Relaxed structures from a DFT study of these cases:
- bis(ethylcyclopentadienyl)ruthenium adsorbed on a full inhibitor layer of 3-hexyne (bound by hexyne + H* → C6H11*; 3.0 per nm²) on hydroxylated monoclinic ZrO2(-111), with 4.5 bridging OH per nm²
- the reaction O-H* + Ru(EtCp)2 → O-Ru(EtCp)* + EtCpH (Ru(EtCp)2 = bis(ethylcyclopentadienyl)ruthenium) at a full inhibitor layer of 3-hexyne (bound by hexyne + H* → C6H11*; 3.0 per nm²) on hydroxylated monoclinic ZrO2(-111), with 4.5 bridging OH per nm²
- the reaction O-[C6H11]* + Ru(EtCp)2 → O-Ru(EtCp)* + [C6H11]EtCp* (Ru(EtCp)2 = bis(ethylcyclopentadienyl)ruthenium) at a full inhibitor layer of 3-hexyne (bound by hexyne + H* → C6H11*; 3.0 per nm²) on hydroxylated monoclinic ZrO2(-111), with 4.5 bridging OH per nm²
- bis(ethylcyclopentadienyl)ruthenium adsorbed on a full inhibitor layer of 3-hexyne (bound by hexyne + H* → C6H11*; 3.0 per nm²), less one molecule per cell, on hydroxylated monoclinic ZrO2(-111), with 4.5 bridging OH per nm²
- the reaction O-H* + Ru(EtCp)2 → O-Ru(EtCp)* + EtCpH (Ru(EtCp)2 = bis(ethylcyclopentadienyl)ruthenium) at a full inhibitor layer of 3-hexyne (bound by hexyne + H* → C6H11*; 3.0 per nm²), less one molecule per cell, on hydroxylated monoclinic ZrO2(-111), with 4.5 bridging OH per nm²
- the reaction O-[C6H11]* + Ru(EtCp)2 → O-Ru(EtCp)* + [C6H11]EtCp (Ru(EtCp)2 = bis(ethylcyclopentadienyl)ruthenium) at a full inhibitor layer of 3-hexyne (bound by hexyne + H* → C6H11*; 3.0 per nm²), less one molecule per cell, on hydroxylated monoclinic ZrO2(-111), with 4.5 bridging OH per nm²

They can include metastable forms and reference structures, such as a clean host or a free molecule. Learned potentials proposed many of the starting structures, and made any amorphous part.

A slab (C32H60O78RuZr36), relaxed in r2SCAN+rVV10 with the first 45 atoms held:
207
Lattice="11.9703 0 0 -4.9808 11.1149 0 0 0 32.5" pbc="T T F"
H 0.136 2.003 6.001
H 6.455 5.707 6.001
H 0.808 9.414 6
H 7.439 2.711 6.131
H 1.79 6.416 6.131
H -3.862 10.115 6.135
O -0.314 2.757 6.399
O 6.005 6.461 6.4
O 0.357 10.167 6.4
O 7.946 3.331 6.665
O 2.297 7.037 6.664
O -3.355 10.739 6.665
O 10.665 0.424 7.316
O 5.014 4.129 7.315
O -0.636 7.834 7.316
O 4.149 0.677 7.63
O 8.146 0.699 7.563
Zr 9.684 2.355 7.648
O -1.501 4.382 7.631
O 2.496 4.404 7.561
Zr 4.033 6.059 7.648
O -3.155 8.109 7.562
O 4.819 8.087 7.63
Zr -1.617 9.764 7.648
Zr 3.741 2.632 8.046
Zr -1.91 6.337 8.046
Zr 4.411 10.042 8.046
Zr 6.226 0.108 8.101
Zr 0.575 3.813 8.1
Zr 6.894 7.518 8.101
O 1.751 2.014 8.175
O 8.07 5.719 8.178
O 2.42 9.424 8.178
Zr 0.501 0.4 8.405
Zr 6.821 4.106 8.405
Zr 1.17 7.811 8.405
O 5.89 2.14 8.743
O 0.24 5.845 8.743
O 6.559 9.55 8.743
O -0.659 2.231 9.026
O 5.661 5.936 9.027
O 0.01 9.641 9.027
O 8.57 3.07 9.241
O 2.919 6.775 9.241
O -2.731 10.48 9.241
O 3.798 3.015 9.985
O -1.864 6.703 9.989
O 4.468 10.422 9.978
O 6.677 0.179 10.314
O 1.02 3.893 10.304
O 7.349 7.592 10.309
O 0.242 0.311 10.542
O 6.57 4.026 10.54
O 0.913 7.723 10.541
Zr 5.555 2.033 10.846
Zr 6.23 9.432 10.839
Zr -0.096 5.739 10.851
O 4.261 0.469 11.058
O -1.412 4.18 11.064
O 4.923 7.864 11.051
Zr -0.273 2.323 11.154
Zr 6.058 6.031 11.155
Zr 0.388 9.73 11.175
Zr 8.615 3.569 11.286
Zr 2.97 7.246 11.284
Zr -2.676 10.969 11.257
O 9.735 1.735 11.436
O 4.104 5.438 11.434
O -1.57 9.147 11.395
Zr 8.418 0.15 11.559
Zr 2.767 3.872 11.571
Zr -2.877 7.557 11.588
O 1.811 1.875 11.874
O 8.097 5.575 11.928
O 2.457 9.256 11.898
O 7.296 1.993 12.084
O 1.646 5.694 12.083
O -3.989 9.397 12.082
O 4.567 2.964 12.43
O -1.078 6.705 12.429
O 5.169 10.284 12.398
O -0.19 2.817 13.135
O 6.125 6.528 13.199
O 0.426 10.111 13.216
O -2.294 11.067 13.422
O 8.912 3.67 13.516
O 3.254 7.312 13.496
O 8.09 0.016 13.669
O 2.466 3.759 13.672
O -3.195 7.476 13.7
O 0.203 0.218 14.039
Zr 1.516 1.762 14.036
Zr 2.197 9.143 14.059
Zr 7.799 5.531 14.19
Zr 7.729 2.019 14.291
Zr -3.537 9.527 14.268
Zr 5.24 10.698 14.322
Zr 4.556 3.301 14.375
O 6.58 3.87 14.433
O 0.035 5.172 14.436
Zr 2.052 5.719 14.379
Zr -1.093 6.993 14.392
O 5.728 1.475 14.584
O 0.953 7.56 14.589
O 6.478 8.959 14.633
O 9.829 1.586 14.721
Zr -1.263 3.583 14.679
Zr 5.135 7.255 14.763
Zr -0.613 11.009 14.782
O 4.116 5.343 14.927
O -1.523 8.983 14.892
O 3.321 1.793 15.119
O 4 9.121 15.146
O -2.339 5.488 15.199
O 0.454 2.716 15.682
O 1.217 10.163 15.73
O 6.7 6.376 15.813
O -3.22 10.71 16.038
H 0.981 3.43 16.104
H 1.738 10.884 16.114
O 7.802 1.8 16.395
O 1.814 5.085 16.416
H 6.386 3.749 16.518
H 7.19 8.605 16.539
H 2.497 7.412 16.882
H -1.068 9.643 16.873
H 4.514 11.032 16.931
H 8.977 4.025 16.96
H 3.852 4.592 17.045
C 8.894 1.94 17.128
H -0.177 7.09 17.134
C -2.542 11.073 17.114
H 0.575 8.689 17.214
C 9.499 3.144 17.329
H 4.619 8.719 17.332
C -1.31 10.559 17.399
H 0.759 1.141 17.465
C 5.998 4.071 17.471
H -2.621 7.205 17.451
C 6.911 8.769 17.569
C 9.402 0.663 17.733
H 5.548 1.514 17.728
C 4.679 4.545 17.732
C 1.767 5.574 17.657
C 1.901 7.067 17.734
C 0.521 7.72 17.698
H 2.254 1.963 17.788
H 7.093 9.831 17.798
C 1.735 1.009 17.933
C 5.489 8.343 17.857
H -0.485 2.727 18.011
Ru 6.122 6.194 18.029
H -0.951 4.389 18.132
H 10.395 0.804 18.164
C -1.325 3.372 18.277
H 2.492 10.973 18.302
C -2.868 7.592 18.448
C 7.635 7.833 18.497
H -2.348 8.555 18.522
H 0.451 10.284 18.52
C 4.997 1.251 18.634
H 1.411 3.74 18.587
C 6.779 4.157 18.647
H 2.438 7.383 18.634
C -0.439 10.914 18.575
H 4.164 1.95 18.726
C 1.545 4.806 18.743
H 0.108 7.829 18.702
C 8.429 0.097 18.768
H 7.791 3.811 18.755
C 4.671 4.973 19.085
C 5.44 7.862 19.187
H 3.847 10.302 19.217
C 1.568 0.707 19.422
H -1.339 6.356 19.357
H 5.665 1.419 19.483
H 8.998 5.718 19.496
C -2.379 6.633 19.519
H -0.925 10.636 19.519
H 8.238 0.82 19.564
H 3.83 5.408 19.594
C 6.784 7.553 19.583
H -3.724 10.786 19.585
C 5.961 4.727 19.665
H 0.795 1.354 19.842
C 10.336 3.164 19.765
H 4.559 7.752 19.802
H 2.48 0.876 19.993
H 10.087 2.123 19.976
H 9.498 3.776 20.103
C 1.425 5.287 20.159
H 1.97 6.23 20.299
H -0.77 3.43 20.378
H 0.383 5.532 20.41
H -2.461 7.069 20.518
H 7.074 7.141 20.536
H 2.958 3.983 21.002
H 1.333 3.335 21.102
C 6.311 4.821 21.114
C 1.915 4.256 21.177
H 7.353 5.132 21.232
H 6.783 2.718 21.358
H 5.686 5.575 21.602
H 5.094 3.106 21.679
C 6.118 3.464 21.796
H 1.822 4.627 22.2
H 6.338 3.534 22.862

A slab (C25H50O78RuZr36), relaxed in r2SCAN+rVV10 with the first 45 atoms held:
190
Lattice="11.9703 0 0 -4.9808 11.1149 0 0 0 32.5" pbc="T T F"
H 0.136 2.003 6.001
H 6.455 5.707 6.001
H 0.808 9.414 6
H 7.439 2.711 6.131
H 1.79 6.416 6.131
H -3.862 10.115 6.135
O -0.314 2.757 6.399
O 6.005 6.461 6.4
O 0.357 10.167 6.4
O 7.946 3.331 6.665
O 2.297 7.037 6.664
O -3.355 10.739 6.665
O 10.665 0.424 7.316
O 5.014 4.129 7.315
O -0.636 7.834 7.316
O 4.149 0.677 7.63
O 8.146 0.699 7.563
Zr 9.684 2.355 7.648
O -1.501 4.382 7.631
O 2.496 4.404 7.561
Zr 4.033 6.059 7.648
O -3.155 8.109 7.562
O 4.819 8.087 7.63
Zr -1.617 9.764 7.648
Zr 3.741 2.632 8.046
Zr -1.91 6.337 8.046
Zr 4.411 10.042 8.046
Zr 6.226 0.108 8.101
Zr 0.575 3.813 8.1
Zr 6.894 7.518 8.101
O 1.751 2.014 8.175
O 8.07 5.719 8.178
O 2.42 9.424 8.178
Zr 0.501 0.4 8.405
Zr 6.821 4.106 8.405
Zr 1.17 7.811 8.405
O 5.89 2.14 8.743
O 0.24 5.845 8.743
O 6.559 9.55 8.743
O -0.659 2.231 9.026
O 5.661 5.936 9.027
O 0.01 9.641 9.027
O 8.57 3.07 9.241
O 2.919 6.775 9.241
O -2.731 10.48 9.241
O 3.796 3.004 9.99
O -1.861 6.709 9.983
O 4.46 10.416 9.988
O 6.676 0.177 10.32
O 1.027 3.883 10.309
O 7.346 7.594 10.302
O 0.247 0.316 10.542
O 6.568 4.015 10.539
O 0.918 7.729 10.539
Zr 6.224 9.437 10.847
Zr 5.553 2.03 10.857
Zr -0.093 5.736 10.851
O 4.255 0.466 11.085
O -1.401 4.173 11.075
Zr 6.057 6.025 11.131
O 4.919 7.873 11.059
Zr -0.268 2.323 11.156
Zr 0.399 9.735 11.173
Zr 8.622 3.541 11.269
Zr 2.967 7.242 11.274
Zr -2.682 10.952 11.271
O 9.735 1.728 11.408
O 4.1 5.434 11.41
O -1.564 9.153 11.397
Zr 8.422 0.152 11.587
Zr 2.778 3.872 11.58
Zr -2.876 7.579 11.573
O 1.815 1.859 11.892
O 8.122 5.562 11.886
O 2.469 9.255 11.909
O 7.297 1.983 12.091
O 1.651 5.694 12.07
O -4.002 9.404 12.078
O -1.081 6.71 12.409
O 5.213 10.342 12.434
O 4.568 2.957 12.451
O 6.114 6.488 13.139
O -0.216 2.738 13.16
O 0.451 10.14 13.208
O 8.926 3.64 13.489
O 3.275 7.302 13.492
O -2.354 11.034 13.502
O 8.092 0.021 13.703
O 2.479 3.766 13.686
O -3.204 7.453 13.672
Zr 1.519 1.762 14.033
Zr 7.84 5.478 14.05
Zr 2.197 9.142 14.067
O 0.246 0.195 14.35
Zr 7.721 2.038 14.339
Zr 4.563 3.307 14.407
O 6.564 3.89 14.38
O 0.037 5.15 14.404
Zr 2.046 5.721 14.402
Zr -1.091 6.987 14.367
Zr -3.573 9.451 14.364
Zr 5.239 10.685 14.38
O 0.942 7.562 14.522
O 5.74 1.479 14.643
O 6.423 8.89 14.585
Zr -1.266 3.576 14.714
Zr 5.097 7.257 14.681
O 9.811 1.579 14.781
O -1.502 8.979 14.836
Zr -0.599 10.994 14.769
O 4.147 5.337 14.98
O 3.302 1.758 15.133
O -2.338 5.463 15.136
O 3.984 9.11 15.17
O 0.488 2.741 15.696
O 6.804 6.425 15.669
O 1.176 10.079 15.746
H 1.005 3.431 16.145
H 1.701 10.687 16.278
O 7.851 2.221 16.425
O 1.803 5.378 16.393
O -3.508 9.857 16.41
H -0.982 9.502 16.941
H 9.265 0.126 16.961
H 9.24 4.283 17.073
H 0.776 1.024 17.21
H 5.549 1.493 17.223
C 8.952 2.215 17.159
C -2.738 10.616 17.157
H -0.489 6.893 17.262
C -1.385 10.435 17.312
C 9.693 3.341 17.378
H 1.897 7.706 17.427
Ru 6.703 6.101 17.535
C 1.872 5.588 17.706
C 9.27 0.877 17.764
H 3.987 2.078 17.775
C 1.493 0.573 17.899
H 4.747 4.118 17.881
H -0.473 4.27 18.024
C 4.84 1.459 18.056
H 2.335 3.609 18.144
C 1.497 6.979 18.143
H 10.261 0.868 18.218
H 2.163 1.36 18.24
H -0.443 2.546 18.156
C -0.024 7.127 18.225
H 7.21 0.558 18.333
C -1.092 3.413 18.301
C 4.39 0.037 18.383
C 5.405 4.758 18.445
H -0.318 8.14 18.501
H 7.303 3.577 18.628
C 2.15 4.594 18.568
H 0.293 10.544 18.602
H 4.165 6.598 18.688
H 7.088 10.278 18.738
C 8.198 0.477 18.78
H 5.132 9.035 18.811
H 5.327 1.921 18.918
C 6.744 4.47 18.866
C 5.094 6.085 18.882
H -0.442 6.435 18.959
H 1.931 7.198 19.123
H 3.357 10.566 19.117
C -4.22 11.069 19.088
H 3.817 0.068 19.318
H 0.16 0.701 19.613
C 7.239 5.613 19.563
C 6.227 6.613 19.584
H 8.217 1.131 19.655
C -1.453 3.53 19.782
H -3.519 10.636 19.806
C 5.186 8.883 19.893
H 9.939 4.435 19.977
H 8.235 5.735 19.958
H 7.29 8.394 20.015
H 9.912 2.679 20.107
C 2.196 4.71 20.064
H 4.226 8.48 20.223
C 6.324 7.942 20.254
H 3.503 3.013 20.38
H -0.556 3.565 20.406
H 2.945 5.451 20.38
H 5.319 9.857 20.363
H 1.787 2.615 20.452
H 1.24 5.078 20.46
C 2.528 3.374 20.719
H 6.327 7.774 21.339
H 2.556 3.452 21.807

A slab (C18H42O78Zr36), relaxed in r2SCAN+rVV10 with the first 45 atoms held:
174
Lattice="11.9703 0 0 -4.9808 11.1149 0 0 0 27.5" pbc="T T F"
H 0.136 2.003 6.001
H 6.455 5.707 6.001
H 0.808 9.414 6
H 7.439 2.711 6.131
H 1.79 6.416 6.131
H -3.862 10.115 6.135
O -0.314 2.757 6.399
O 6.005 6.461 6.4
O 0.357 10.167 6.4
O 7.946 3.331 6.665
O 2.297 7.037 6.664
O -3.355 10.739 6.665
O 10.665 0.424 7.316
O 5.014 4.129 7.315
O -0.636 7.834 7.316
O 4.149 0.677 7.63
O 8.146 0.699 7.563
Zr 9.684 2.355 7.648
O -1.501 4.382 7.631
O 2.496 4.404 7.561
Zr 4.033 6.059 7.648
O -3.155 8.109 7.562
O 4.819 8.087 7.63
Zr -1.617 9.764 7.647
Zr 3.741 2.632 8.046
Zr -1.91 6.337 8.046
Zr 4.411 10.042 8.046
Zr 6.226 0.108 8.101
Zr 0.575 3.813 8.1
Zr 6.894 7.518 8.101
O 1.751 2.014 8.175
O 8.07 5.719 8.178
O 2.42 9.424 8.178
Zr 0.501 0.4 8.405
Zr 6.821 4.106 8.405
Zr 1.17 7.811 8.405
O 5.89 2.14 8.743
O 0.24 5.845 8.743
O 6.559 9.55 8.743
O -0.659 2.231 9.026
O 5.661 5.936 9.027
O 0.01 9.641 9.027
O 8.57 3.07 9.241
O 2.919 6.775 9.241
O -2.731 10.48 9.241
O 3.795 3.013 9.991
O -1.86 6.709 9.983
O 4.468 10.427 9.985
O 6.679 0.182 10.318
O 1.027 3.887 10.309
O 7.349 7.594 10.303
O 0.246 0.319 10.546
O 6.57 4.019 10.536
O 0.911 7.726 10.54
Zr -0.09 5.733 10.848
Zr 6.223 9.437 10.844
Zr 5.554 2.034 10.852
O 4.913 7.871 11.03
O 4.255 0.472 11.061
O -1.405 4.168 11.064
Zr 6.051 6.029 11.124
Zr -0.265 2.329 11.17
Zr 0.393 9.739 11.177
Zr 8.625 3.535 11.269
Zr 2.96 7.248 11.272
Zr -2.681 10.973 11.272
O 9.746 1.721 11.43
O 4.101 5.444 11.424
O -1.567 9.15 11.406
Zr 8.419 0.148 11.58
Zr 2.772 3.875 11.59
Zr -2.874 7.575 11.57
O 1.808 1.879 11.899
O 8.118 5.556 11.888
O 2.456 9.261 11.896
O 7.297 1.989 12.093
O 1.645 5.693 12.075
O -4 9.403 12.078
O 4.586 2.983 12.442
O -1.093 6.67 12.42
O 5.181 10.275 12.436
O 6.157 6.555 13.132
O -0.188 2.82 13.174
O 0.431 10.149 13.208
O -2.315 11.067 13.447
O 8.922 3.646 13.493
O 3.287 7.319 13.477
O 8.088 0.02 13.683
O 2.484 3.781 13.7
O -3.203 7.471 13.673
Zr 7.869 5.482 14.038
O 0.215 0.187 14.13
Zr 1.516 1.762 14.065
Zr 2.188 9.165 14.059
Zr 7.719 2.015 14.349
Zr -3.563 9.5 14.298
Zr 4.579 3.309 14.395
Zr 2.066 5.744 14.407
Zr -1.078 7.005 14.37
O 0.931 7.586 14.431
Zr 5.238 10.698 14.371
O 6.611 3.886 14.509
O 5.727 1.47 14.604
O 0.069 5.173 14.565
Zr 5.092 7.289 14.642
O 9.823 1.575 14.729
Zr -1.271 3.591 14.726
O 6.48 8.91 14.728
Zr -0.619 10.986 14.793
O 4.22 5.349 14.923
O -1.52 8.979 14.877
O 3.311 1.804 15.119
O -2.342 5.495 15.113
O 3.993 9.115 15.141
O 0.387 2.608 15.734
O 6.719 6.35 15.746
O 1.172 10.091 15.735
O -3.221 10.546 16.131
H 6.393 5.576 16.221
H 1.69 10.735 16.239
O 7.797 1.734 16.441
O 2.048 5.705 16.4
H 0.856 3.06 16.454
H 8.479 4.13 16.782
H -2.89 8.139 17.002
H 3.607 0.928 17.075
C 8.903 2.115 17.06
C 9.251 3.437 17.11
C -2.359 10.202 17.077
H 9.442 0.074 17.159
H -0.949 4.667 17.306
H 10.793 1.189 17.435
H 2.574 3.43 17.409
C -1.322 11.016 17.432
H 2.435 8.066 17.562
C 9.736 1.008 17.654
C 1.803 5.353 17.654
C -2.644 8.894 17.759
C -1.618 4.05 17.927
H 0.334 6.843 18.029
H 6.048 1.186 18.053
C 2.069 4.105 18.103
H 7.252 9.387 18.14
H -1.767 8.54 18.306
H 0.316 9.91 18.271
H -0.978 3.277 18.356
C 1.266 6.484 18.487
H 9.197 5.757 18.588
C 2.267 7.641 18.553
C -0.355 10.73 18.551
C -3.841 9.058 18.702
C 5.447 0.851 18.903
H 0.6 1.872 18.86
H 3.225 7.298 18.949
C -2.173 4.956 19.028
H 2.299 1.493 19.067
C 9.522 0.849 19.161
H 4.794 1.679 19.192
H 7.887 8.113 19.189
H 1.897 8.437 19.201
H 8.472 0.653 19.383
H -0.896 10.393 19.444
H 10.114 0.015 19.544
C 1.476 2.081 19.479
C 1.815 3.572 19.483
H 1.026 6.139 19.493
H -3.632 9.802 19.473
H -1.371 5.414 19.611
H 6.122 0.654 19.738
H 9.819 1.75 19.699
H 9.153 4.39 19.704
H 0.999 4.125 19.959
H 2.693 3.722 20.127
H 1.272 1.719 20.488

A slab (C32H60O78RuZr36), relaxed in r2SCAN+rVV10 with the first 45 atoms held:
207
Lattice="11.9703 0 0 -4.9808 11.1149 0 0 0 32.5" pbc="T T F"
H 0.136 2.003 6.001
H 6.455 5.707 6.001
H 0.808 9.414 6
H 7.439 2.711 6.131
H 1.79 6.416 6.131
H -3.862 10.115 6.135
O -0.314 2.757 6.399
O 6.005 6.461 6.4
O 0.357 10.167 6.4
O 7.946 3.331 6.665
O 2.297 7.037 6.664
O -3.355 10.739 6.665
O 10.665 0.424 7.316
O 5.014 4.129 7.315
O -0.636 7.834 7.316
O 4.149 0.677 7.63
O 8.146 0.699 7.563
Zr 9.684 2.355 7.648
O -1.501 4.382 7.631
O 2.496 4.404 7.561
Zr 4.033 6.059 7.648
O -3.155 8.109 7.562
O 4.819 8.087 7.63
Zr -1.617 9.764 7.648
Zr 3.741 2.632 8.046
Zr -1.91 6.337 8.046
Zr 4.411 10.042 8.046
Zr 6.226 0.108 8.101
Zr 0.575 3.813 8.1
Zr 6.894 7.518 8.101
O 1.751 2.014 8.175
O 8.07 5.719 8.178
O 2.42 9.424 8.178
Zr 0.501 0.4 8.405
Zr 6.821 4.106 8.405
Zr 1.17 7.811 8.405
O 5.89 2.14 8.743
O 0.24 5.845 8.743
O 6.559 9.55 8.743
O -0.659 2.231 9.026
O 5.661 5.936 9.027
O 0.01 9.641 9.027
O 8.57 3.07 9.241
O 2.919 6.775 9.241
O -2.731 10.48 9.241
O 3.786 3.026 9.99
O -1.86 6.713 9.991
O 4.472 10.433 9.983
O 6.676 0.174 10.31
O 1.021 3.874 10.3
O 7.355 7.593 10.31
O 0.252 0.318 10.545
O 6.575 4.028 10.532
O 0.91 7.731 10.537
Zr 5.546 2.042 10.849
Zr -0.088 5.73 10.856
Zr 6.219 9.432 10.852
O 4.913 7.872 11.037
O 4.254 0.477 11.066
Zr -0.253 2.324 11.15
O -1.403 4.165 11.062
Zr 6.052 6.034 11.124
Zr 0.4 9.73 11.147
Zr 8.626 3.534 11.263
Zr 2.952 7.233 11.29
Zr -2.682 10.973 11.261
O 4.11 5.456 11.429
O -1.568 9.151 11.403
O 9.762 1.719 11.45
Zr 8.421 0.151 11.571
Zr 2.761 3.9 11.617
Zr -2.862 7.571 11.587
O 1.817 1.886 11.905
O 8.124 5.551 11.905
O 2.461 9.261 11.91
O 1.647 5.688 12.024
O 7.306 1.992 12.061
O -3.997 9.397 12.087
O 4.584 3.029 12.419
O 5.171 10.271 12.437
O -1.086 6.665 12.461
O 6.177 6.577 13.136
O -0.155 2.869 13.152
O 0.426 10.119 13.171
O -2.325 11.069 13.429
O 8.934 3.615 13.48
O 3.273 7.324 13.516
O 8.12 0.047 13.683
O -3.185 7.474 13.708
O 2.492 3.773 13.756
O 0.182 0.238 14.03
Zr 7.877 5.477 14.044
Zr 1.559 1.762 14.07
Zr 2.19 9.162 14.061
Zr -3.574 9.515 14.295
O 5.71 1.465 14.378
Zr 7.712 2.02 14.356
Zr 4.592 3.301 14.372
Zr -1.076 7.006 14.425
Zr 5.234 10.73 14.372
O 6.634 3.887 14.545
O 0.919 7.619 14.475
O 0.073 5.174 14.628
Zr 5.089 7.291 14.631
Zr -1.235 3.576 14.651
Zr 2.08 5.766 14.655
O 6.476 8.955 14.731
Zr -0.603 10.988 14.683
O 9.793 1.622 14.941
O 4.284 5.345 14.902
O -1.54 9.011 14.948
O 3.369 1.759 15.139
O -2.353 5.433 15.138
O 4 9.145 15.131
O 0.403 2.605 15.745
O 6.768 6.409 15.747
O 1.126 10.214 15.713
O -3.283 10.725 16.029
H 1.637 10.944 16.115
H 6.57 5.653 16.312
O 7.441 1.61 16.381
H 0.191 1.904 16.372
O 2.162 5.899 16.528
H 8.512 3.942 16.668
H 0.179 7.32 16.831
H 6.189 10.861 16.912
H 2.818 3.019 16.995
H 4.811 4.858 16.952
H -0.455 5.694 17.096
H 7.579 8.69 17.109
H 2.884 9.164 17.078
H -2.429 7.101 17.209
C -3.22 10.455 17.341
C 8.004 2.082 17.49
C 8.582 3.304 17.548
C -0.319 6.672 17.563
H 3.365 0.611 17.669
C 4.339 4.469 17.841
C 7.651 9.534 17.805
C 6.309 10.271 17.83
C 3.267 3.503 17.85
C 2.498 8.653 17.946
H 5.458 9.591 17.902
C -1.669 7.274 17.978
H -1.592 8.351 18.128
H 0.478 9.402 18.066
C -2.301 11.027 18.144
H 5.772 0.701 18.253
H 8.211 0.168 18.392
H -1.996 4.613 18.464
Ru 2.574 5.553 18.542
C 1.277 8.803 18.481
C 7.85 1.166 18.669
C 3.245 7.637 18.681
H 4.333 7.642 18.693
H 6.258 10.982 18.659
C 9.166 3.943 18.769
H 0.092 4.454 18.849
C 0.556 6.496 18.773
H 7.877 9.115 18.787
H -2.042 6.821 18.9
H 7.707 5.534 18.96
C 6.38 1.064 19.083
C 2.867 3.326 19.18
C 4.568 4.867 19.18
H 5.989 2.042 19.375
H 9.627 3.191 19.416
C 0.557 5.255 19.423
H 8.451 1.512 19.512
H 2.077 2.664 19.494
H 5.317 5.568 19.516
C 1.067 7.735 19.527
C 8.152 4.751 19.582
C -2.124 10.806 19.624
C 2.498 7.263 19.841
H -1.804 9.774 19.831
H 3.695 0.316 19.945
H 6.255 0.367 19.915
H 7.345 4.105 19.936
C 3.644 4.181 20.032
H 1.225 0.979 20.294
H 8.617 5.232 20.449
H 0.443 8.019 20.383
H -4.127 10.386 20.406
C 1.654 0.002 20.523
H -0.541 3.132 20.792
C 0.361 5.099 20.915
H 3.698 9.454 20.919
H -0.566 5.641 21.155
H 4.12 7.002 21.196
C 3.097 7.387 21.213
H 1.131 3.099 21.343
C 0.2 3.663 21.395
C 3.714 4.136 21.527
H 1.141 5.604 21.483
H 5.171 2.523 21.616
C 3.124 8.861 21.634
H -3.037 11.113 21.577
H 3.498 1.979 21.708
H 2.116 9.279 21.674
H 4.405 4.906 21.872
C 4.187 2.766 22.02
H 2.746 4.363 21.977
H 2.555 6.81 21.968
H -0.137 3.636 22.433
H 3.575 8.977 22.622
H 4.249 2.749 23.11
